Relaxed structures from a DFT study of GaAs (F-43m); in shear on (110) along [1-10]

They can include metastable forms, forms that only their symmetry keeps from distorting, and reference structures, such as a clean host or a free molecule. Many lattices were held, and may come from another functional.

The crystal (GaAs), relaxed in r2SCAN with its shear strain held at 1.4% and its other strains free:
{"group": "F222", "cell": {"a": 5.63, "b": 5.67, "c": 5.71}, "sites": [["As", "4c", 0.25, 0.25, 0.25], ["Ga", "4a", 0, 0, 0]]}

The crystal (GaAs), relaxed in r2SCAN with its shear strain held at 3.5% and its other strains free:
{"group": "C2", "cell": {"a": 5.568, "b": 5.676, "c": 4.006, "beta": 133.98}, "sites": [["As", "2b", 0, 0.75, 0.5], ["Ga", "2a", 0, 0, 0]]}

The crystal (GaAs), relaxed in r2SCAN with its shear strain held at 7% and its other strains free:
{"group": "C2", "cell": {"a": 5.461, "b": 5.694, "c": 3.998, "beta": 132.9}, "sites": [["As", "2b", 0, 0.7498, 0.5], ["Ga", "2a", 0, 0.0002, 0]]}

The crystal (GaAs), relaxed in r2SCAN with its shear strain held at 10.5% and its other strains free:
{"group": "C2", "cell": {"a": 5.35, "b": 5.722, "c": 3.987, "beta": 131.8}, "sites": [["As", "2b", 0, 0.7496, 0.5], ["Ga", "2a", 0, 0.0004, 0]]}

The crystal (GaAs), relaxed in r2SCAN with its shear strain held at 14% and its other strains free:
{"group": "C2", "cell": {"a": 5.234, "b": 5.761, "c": 3.971, "beta": 130.65}, "sites": [["As", "2b", 0, 0.7494, 0.5], ["Ga", "2a", 0, 0.0006, 0]]}

The crystal (GaAs), relaxed in r2SCAN with its shear strain held at 17.5% and its other strains free:
{"group": "C2", "cell": {"a": 5.113, "b": 5.811, "c": 3.95, "beta": 129.45}, "sites": [["As", "2b", 0, 0.7491, 0.5], ["Ga", "2a", 0, 0.0009, 0]]}

The crystal (GaAs), relaxed in r2SCAN with its shear strain held at 21% and its other strains free:
{"group": "C2", "cell": {"a": 4.992, "b": 5.863, "c": 3.929, "beta": 128.2}, "sites": [["As", "2b", 0, 0.7487, 0.5], ["Ga", "2a", 0, 0.0013, 0]]}

The crystal (GaAs), relaxed in r2SCAN with its shear strain held at 24.5% and its other strains free:
{"group": "C2", "cell": {"a": 4.868, "b": 5.922, "c": 3.906, "beta": 126.9}, "sites": [["As", "2b", 0, 0.7483, 0.5], ["Ga", "2a", 0, 0.0017, 0]]}

The crystal (GaAs), relaxed in r2SCAN with its shear strain held at 28% and its other strains free:
{"group": "C2", "cell": {"a": 4.739, "b": 5.986, "c": 3.881, "beta": 125.6}, "sites": [["As", "2b", 0, 0.748, 0.5], ["Ga", "2a", 0, 0.002, 0]]}

The crystal (GaAs), relaxed in r2SCAN with its shear strain held at 31.5% and its other strains free:
{"group": "C2", "cell": {"a": 4.608, "b": 6.052, "c": 3.856, "beta": 124.25}, "sites": [["As", "2b", 0, 0.7475, 0.5], ["Ga", "2a", 0, 0.0025, 0]]}

The crystal (GaAs), relaxed in r2SCAN with its shear strain held at 35% and its other strains free:
{"group": "C2", "cell": {"a": 4.474, "b": 6.123, "c": 3.83, "beta": 122.85}, "sites": [["As", "2b", 0, 0.7471, 0.5], ["Ga", "2a", 0, 0.0029, 0]]}

The crystal (GaAs), relaxed in r2SCAN with its shear strain held at 38.5% and its other strains free:
{"group": "C2", "cell": {"a": 4.342, "b": 6.19, "c": 3.805, "beta": 121.39}, "sites": [["As", "2b", 0, 0.7465, 0.5], ["Ga", "2a", 0, 0.0035, 0]]}

The crystal (GaAs), relaxed in r2SCAN with its shear strain held at 45.5% and its other strains free:
{"group": "C2", "cell": {"a": 4.075, "b": 6.33, "c": 3.756, "beta": 118.29}, "sites": [["As", "2b", 0, 0.7452, 0.5], ["Ga", "2a", 0, 0.0048, 0]]}

The crystal (GaAs), relaxed in r2SCAN with its shear strain held at 49% and its other strains free:
{"group": "C2", "cell": {"a": 3.944, "b": 6.4, "c": 3.732, "beta": 116.62}, "sites": [["As", "2b", 0, 0.7443, 0.5], ["Ga", "2a", 0, 0.0057, 0]]}

The crystal (GaAs), relaxed in r2SCAN with its shear strain held at 42% and its other strains free:
{"group": "C2", "cell": {"a": 4.209, "b": 6.259, "c": 3.779, "beta": 119.86}, "sites": [["As", "2b", 0, 0.7458, 0.5], ["Ga", "2a", 0, 0.0042, 0]]}

The crystal (GaAs), relaxed in r2SCAN with its shear strain held at 52.5% and its other strains free:
{"group": "C2", "cell": {"a": 3.804, "b": 6.489, "c": 3.703, "beta": 114.83}, "sites": [["As", "2a", 0, 0.7431, 0], ["Ga", "2b", 0, 0.0069, 0.5]]}

The crystal (GaAs), relaxed in PBEsol with its shear strain held at 1.4% and its other strains free:
{"group": "F222", "cell": {"a": 5.622, "b": 5.662, "c": 5.701}, "sites": [["As", "4c", 0.25, 0.25, 0.25], ["Ga", "4a", 0, 0, 0]]}

The crystal (GaAs), relaxed in PBEsol with its shear strain held at 3.5% and its other strains free:
{"group": "C2", "cell": {"a": 5.56, "b": 5.668, "c": 4.001, "beta": 133.98}, "sites": [["As", "2b", 0, 0.75, 0.5], ["Ga", "2a", 0, 0, 0]]}

The crystal (GaAs), relaxed in PBEsol with its shear strain held at 7% and its other strains free:
{"group": "C2", "cell": {"a": 5.452, "b": 5.687, "c": 3.993, "beta": 132.91}, "sites": [["As", "2b", 0, 0.7498, 0.5], ["Ga", "2a", 0, 0.0002, 0]]}

The crystal (GaAs), relaxed in PBEsol with its shear strain held at 10.5% and its other strains free:
{"group": "C2", "cell": {"a": 5.341, "b": 5.717, "c": 3.981, "beta": 131.81}, "sites": [["As", "2a", 0, 0.7496, 0], ["Ga", "2b", 0, 0.0004, 0.5]]}

The crystal (GaAs), relaxed in PBEsol with its shear strain held at 14% and its other strains free:
{"group": "C2", "cell": {"a": 5.224, "b": 5.757, "c": 3.964, "beta": 130.65}, "sites": [["As", "2b", 0, 0.7494, 0.5], ["Ga", "2a", 0, 0.0006, 0]]}

The crystal (GaAs), relaxed in PBEsol with its shear strain held at 17.5% and its other strains free:
{"group": "C2", "cell": {"a": 5.104, "b": 5.805, "c": 3.944, "beta": 129.46}, "sites": [["As", "2b", 0, 0.749, 0.5], ["Ga", "2a", 0, 0.001, 0]]}

The crystal (GaAs), relaxed in PBEsol with its shear strain held at 21% and its other strains free:
{"group": "C2", "cell": {"a": 4.979, "b": 5.861, "c": 3.92, "beta": 128.21}, "sites": [["As", "2b", 0, 0.7486, 0.5], ["Ga", "2a", 0, 0.0014, 0]]}

The crystal (GaAs), relaxed in PBEsol with its shear strain held at 24.5% and its other strains free:
{"group": "C2", "cell": {"a": 4.849, "b": 5.925, "c": 3.896, "beta": 126.95}, "sites": [["As", "2a", 0, 0.7483, 0], ["Ga", "2b", 0, 0.0017, 0.5]]}

The crystal (GaAs), relaxed in PBEsol with its shear strain held at 31.5% and its other strains free:
{"group": "C2", "cell": {"a": 4.577, "b": 6.064, "c": 3.842, "beta": 124.34}, "sites": [["As", "2b", 0, 0.7475, 0.5], ["Ga", "2a", 0, 0.0025, 0]]}

The crystal (GaAs), relaxed in PBEsol with its shear strain held at 35% and its other strains free:
{"group": "C2", "cell": {"a": 4.439, "b": 6.134, "c": 3.817, "beta": 122.98}, "sites": [["As", "2b", 0, 0.747, 0.5], ["Ga", "2a", 0, 0.003, 0]]}

The crystal (GaAs), relaxed in PBEsol with its shear strain held at 38.5% and its other strains free:
{"group": "C2", "cell": {"a": 4.298, "b": 6.208, "c": 3.791, "beta": 121.56}, "sites": [["As", "2b", 0, 0.7465, 0.5], ["Ga", "2a", 0, 0.0035, 0]]}

The crystal (GaAs), relaxed in PBEsol with its shear strain held at 28% and its other strains free:
{"group": "C2", "cell": {"a": 4.715, "b": 5.992, "c": 3.869, "beta": 125.65}, "sites": [["As", "2a", 0, 0.7479, 0], ["Ga", "2b", 0, 0.0021, 0.5]]}

The crystal (GaAs), relaxed in RPBE with its shear strain held at 1.4% and its other strains free:
{"group": "F222", "cell": {"a": 5.765, "b": 5.805, "c": 5.846}, "sites": [["As", "4c", 0.25, 0.25, 0.25], ["Ga", "4a", 0, 0, 0]]}

The crystal (GaAs), relaxed in RPBE with its shear strain held at 3.5% and its other strains free:
{"group": "C2", "cell": {"a": 5.702, "b": 5.812, "c": 4.102, "beta": 133.97}, "sites": [["As", "2b", 0, 0.75, 0.5], ["Ga", "2a", 0, 0, 0]]}

The crystal (GaAs), relaxed in RPBE with its shear strain held at 7% and its other strains free:
{"group": "C2", "cell": {"a": 5.593, "b": 5.829, "c": 4.095, "beta": 132.91}, "sites": [["As", "2b", 0, 0.7498, 0.5], ["Ga", "2a", 0, 0.0002, 0]]}

The crystal (GaAs), relaxed in RPBE with its shear strain held at 10.5% and its other strains free:
{"group": "C2", "cell": {"a": 5.48, "b": 5.856, "c": 4.083, "beta": 131.79}, "sites": [["As", "2b", 0, 0.7496, 0.5], ["Ga", "2a", 0, 0.0004, 0]]}

The crystal (GaAs), relaxed in RPBE with its shear strain held at 14% and its other strains free:
{"group": "C2", "cell": {"a": 5.363, "b": 5.894, "c": 4.067, "beta": 130.63}, "sites": [["As", "2b", 0, 0.7494, 0.5], ["Ga", "2a", 0, 0.0006, 0]]}

The crystal (GaAs), relaxed in RPBE with its shear strain held at 17.5% and its other strains free:
{"group": "C2", "cell": {"a": 5.243, "b": 5.941, "c": 4.048, "beta": 129.42}, "sites": [["As", "2b", 0, 0.7491, 0.5], ["Ga", "2a", 0, 0.0009, 0]]}

The crystal (GaAs), relaxed in RPBE with its shear strain held at 21% and its other strains free:
{"group": "C2", "cell": {"a": 5.12, "b": 5.994, "c": 4.026, "beta": 128.16}, "sites": [["As", "2b", 0, 0.7488, 0.5], ["Ga", "2a", 0, 0.0012, 0]]}

The crystal (GaAs), relaxed in RPBE with its shear strain held at 24.5% and its other strains free:
{"group": "C2", "cell": {"a": 4.995, "b": 6.055, "c": 4.002, "beta": 126.86}, "sites": [["As", "2b", 0, 0.7484, 0.5], ["Ga", "2a", 0, 0.0016, 0]]}

The crystal (GaAs), relaxed in RPBE with its shear strain held at 28% and its other strains free:
{"group": "C2", "cell": {"a": 4.867, "b": 6.118, "c": 3.976, "beta": 125.51}, "sites": [["As", "2a", 0, 0.7479, 0], ["Ga", "2b", 0, 0.0021, 0.5]]}

The crystal (GaAs), relaxed in RPBE with its shear strain held at 31.5% and its other strains free:
{"group": "C2", "cell": {"a": 4.733, "b": 6.186, "c": 3.949, "beta": 124.13}, "sites": [["As", "2b", 0, 0.7475, 0.5], ["Ga", "2a", 0, 0.0025, 0]]}

The crystal (GaAs), relaxed in RPBE with its shear strain held at 38.5% and its other strains free:
{"group": "C2", "cell": {"a": 4.458, "b": 6.328, "c": 3.894, "beta": 121.26}, "sites": [["As", "2b", 0, 0.7463, 0.5], ["Ga", "2a", 0, 0.0037, 0]]}

The crystal (GaAs), relaxed in RPBE with its shear strain held at 42% and its other strains free:
{"group": "C2", "cell": {"a": 4.322, "b": 6.396, "c": 3.866, "beta": 119.7}, "sites": [["As", "2b", 0, 0.7457, 0.5], ["Ga", "2a", 0, 0.0043, 0]]}

The crystal (GaAs), relaxed in RPBE with its shear strain held at 45.5% and its other strains free:
{"group": "C2", "cell": {"a": 4.18, "b": 6.472, "c": 3.837, "beta": 118.1}, "sites": [["As", "2b", 0, 0.7448, 0.5], ["Ga", "2a", 0, 0.0052, 0]]}

The crystal (GaAs), relaxed in RPBE with its shear strain held at 35% and its other strains free:
{"group": "C2", "cell": {"a": 4.595, "b": 6.256, "c": 3.921, "beta": 122.73}, "sites": [["As", "2a", 0, 0.7469, 0], ["Ga", "2b", 0, 0.0031, 0.5]]}
